Relaxed surfaces of Ir2ZnSi (Fm-3m)

Miller indices refer to the conventional cell with roughly a = 5.9 Å. A slab's termination, or an adsorbate's site, needn't be the most stable one. Unless it was free, the lattice is the bulk crystal's, which may come from another functional.

A (110) slab (8 Ir, 4 Si and 4 Zn atoms), relaxed in RPBE:
16
Lattice="4.2601 0 0 0 6.0247 0 0 0 20.7102" pbc="T T F"
Zn 0 3.012 6.649
Si 0 0 7.245
Ir 2.13 1.506 7.281
Ir 2.13 4.519 7.281
Si 2.13 3.012 9.233
Zn 2.13 0 9.302
Ir 0 1.515 9.339
Ir 0 4.51 9.339
Ir 2.13 1.498 11.371
Zn 0 3.012 11.408
Ir 2.13 4.527 11.371
Si 0 0 11.477
Ir 0 1.507 13.429
Ir 0 4.518 13.429
Si 2.13 3.012 13.465
Zn 2.13 0 14.061

A (110) slab with H added as an adsorbate (1 H, 16 Ir, 8 Si and 8 Zn atoms), relaxed in RPBE with the first 16 atoms held:
33
Lattice="4.2601 6.0247 0 -4.2601 6.0247 0 0 0 20.7102" pbc="T T F"
Zn 0 3.012 5.399
Zn 0 9.037 5.399
Si 0 0 5.995
Ir -2.13 4.519 6.031
Ir 2.13 4.519 6.031
Si 0 6.025 5.995
Ir -2.13 7.53 6.031
Ir 2.13 7.53 6.031
Si -2.13 3.012 7.983
Si 2.13 3.012 7.983
Ir 0 1.515 8.089
Ir 0 4.51 8.089
Zn -2.13 6.025 8.052
Zn 2.13 6.025 8.052
Ir 0 7.539 8.089
Ir 0 10.535 8.089
Ir -2.084 4.536 10.127
Ir 2.084 4.535 10.128
Ir -2.13 7.527 10.125
Ir 2.128 7.527 10.126
Zn -0.001 9.057 10.147
Zn 0 2.999 10.179
Si 0 6.048 10.243
Si 0 12.037 10.208
Ir -0.001 1.443 12.174
Si 2.138 3.025 12.21
Ir -0.005 7.566 12.174
Si 2.119 9.048 12.213
Ir 0.001 10.548 12.165
Ir -0.003 4.469 12.29
Zn -2.118 6.002 12.802
Zn 2.116 6.002 12.801
H 0.009 4.54 13.899

A (110) slab with H added as an adsorbate (1 H, 16 Ir, 8 Si and 8 Zn atoms), relaxed in RPBE with the first 16 atoms held:
33
Lattice="4.2601 6.0247 0 -4.2601 6.0247 0 0 0 20.7102" pbc="T T F"
Zn 0 3.012 5.399
Zn 0 9.037 5.399
Si 0 0 5.995
Ir -2.13 4.519 6.031
Ir 2.13 4.519 6.031
Si 0 6.025 5.995
Ir -2.13 7.53 6.031
Ir 2.13 7.53 6.031
Si -2.13 3.012 7.983
Si 2.13 3.012 7.983
Ir 0 1.515 8.089
Ir 0 4.51 8.089
Zn -2.13 6.025 8.052
Zn 2.13 6.025 8.052
Ir 0 7.539 8.089
Ir 0 10.535 8.089
Ir -2.127 4.53 10.129
Ir 2.127 4.533 10.135
Ir -2.127 7.52 10.129
Ir 2.127 7.516 10.135
Zn 0.001 3.024 10.153
Si -4.258 6.025 10.227
Si -0.003 6.025 10.208
Zn 0.001 9.025 10.153
Ir 0.003 1.551 12.177
Si -2.13 3.012 12.231
Si 2.13 3.013 12.231
Ir -0.011 4.543 12.215
Ir -0.011 7.506 12.215
Ir 0.003 10.499 12.177
Zn -2.212 6.025 12.777
Zn 2.223 6.025 12.77
H 0.119 6.025 13.309

A (110) slab with OH added as an adsorbate (1 H, 16 Ir, 1 O, 8 Si and 8 Zn atoms), relaxed in RPBE with the first 16 atoms held:
34
Lattice="4.2601 6.0247 0 -4.2601 6.0247 0 0 0 20.7102" pbc="T T F"
Zn 0 3.012 5.399
Zn 0 9.037 5.399
Si 0 0 5.995
Ir -2.13 4.519 6.031
Ir 2.13 4.519 6.031
Si 0 6.025 5.995
Ir -2.13 7.53 6.031
Ir 2.13 7.53 6.031
Si -2.13 3.012 7.983
Si 2.13 3.012 7.983
Ir 0 1.515 8.089
Ir 0 4.51 8.089
Zn -2.13 6.025 8.052
Zn 2.13 6.025 8.052
Ir 0 7.539 8.089
Ir 0 10.535 8.089
Ir -2.131 4.501 10.112
Ir 2.13 4.552 10.099
Ir -2.131 7.498 10.099
Ir 2.129 7.549 10.112
Zn 0.042 3.012 10.171
Si -0.001 6.027 10.217
Si 4.259 6.023 10.217
Zn -0.042 9.037 10.172
Ir 0.022 1.507 12.173
Si -2.129 3.013 12.189
Ir 0.019 4.52 12.173
Ir -0.022 7.531 12.175
Ir -0.023 10.545 12.174
Zn -2.131 6.016 12.76
Zn 2.13 6.035 12.757
Si -2.123 9.037 12.794
O -2.076 9.044 14.495
H 1.306 3.004 14.911

A (110) slab with OH added as an adsorbate (1 H, 16 Ir, 1 O, 8 Si and 8 Zn atoms), relaxed in RPBE with the first 16 atoms held:
34
Lattice="4.2601 6.0247 0 -4.2601 6.0247 0 0 0 20.7102" pbc="T T F"
Zn 0 3.012 5.399
Zn 0 9.037 5.399
Si 0 0 5.995
Ir -2.13 4.519 6.031
Ir 2.13 4.519 6.031
Si 0 6.025 5.995
Ir -2.13 7.53 6.031
Ir 2.13 7.53 6.031
Si -2.13 3.012 7.983
Si 2.13 3.012 7.983
Ir 0 1.515 8.089
Ir 0 4.51 8.089
Zn -2.13 6.025 8.052
Zn 2.13 6.025 8.052
Ir 0 7.539 8.089
Ir 0 10.535 8.089
Ir 2.104 4.543 10.126
Ir -2.14 7.526 10.126
Ir 2.144 7.528 10.103
Zn -0.007 9.059 10.131
Zn 0 3.04 10.196
Ir -2.111 4.545 10.16
Si -4.248 6.03 10.231
Si -0.007 6.012 10.229
Ir -0.013 7.554 12.125
Si 2.075 8.961 12.146
Ir 0.004 1.513 12.192
Si -2.105 9.067 12.21
Ir 0.008 10.537 12.177
Ir 0.165 4.591 12.251
Zn 2.204 6.07 12.839
Zn -2.274 6.089 13.095
O -0.875 5.062 14.126
H -1.242 4.229 14.471

A (110) slab (16 Ir, 8 Si and 8 Zn atoms), relaxed in RPBE with the first 16 atoms held:
32
Lattice="4.2601 6.0247 0 -4.2601 6.0247 0 0 0 20.7102" pbc="T T F"
Zn 0 3.012 5.399
Zn 0 9.037 5.399
Si 0 0 5.995
Ir -2.13 4.519 6.031
Ir 2.13 4.519 6.031
Si 0 6.025 5.995
Ir -2.13 7.53 6.031
Ir 2.13 7.53 6.031
Si -2.13 3.012 7.983
Si 2.13 3.012 7.983
Ir 0 1.515 8.089
Ir 0 4.51 8.089
Zn -2.13 6.025 8.052
Zn 2.13 6.025 8.052
Ir 0 7.539 8.089
Ir 0 10.535 8.089
Ir -2.131 4.524 10.12
Ir 2.129 4.528 10.122
Ir -2.131 7.521 10.122
Ir 2.129 7.526 10.12
Si -0.001 0 10.227
Zn 0.001 3.012 10.158
Si -0.001 6.025 10.227
Zn -0.002 9.037 10.158
Ir -0.001 1.504 12.177
Si 2.129 3.012 12.219
Ir -0.001 4.52 12.177
Ir -0.002 7.529 12.177
Si 2.129 9.037 12.22
Ir -0.002 10.545 12.177
Zn -2.132 6.023 12.815
Zn 2.128 6.027 12.815
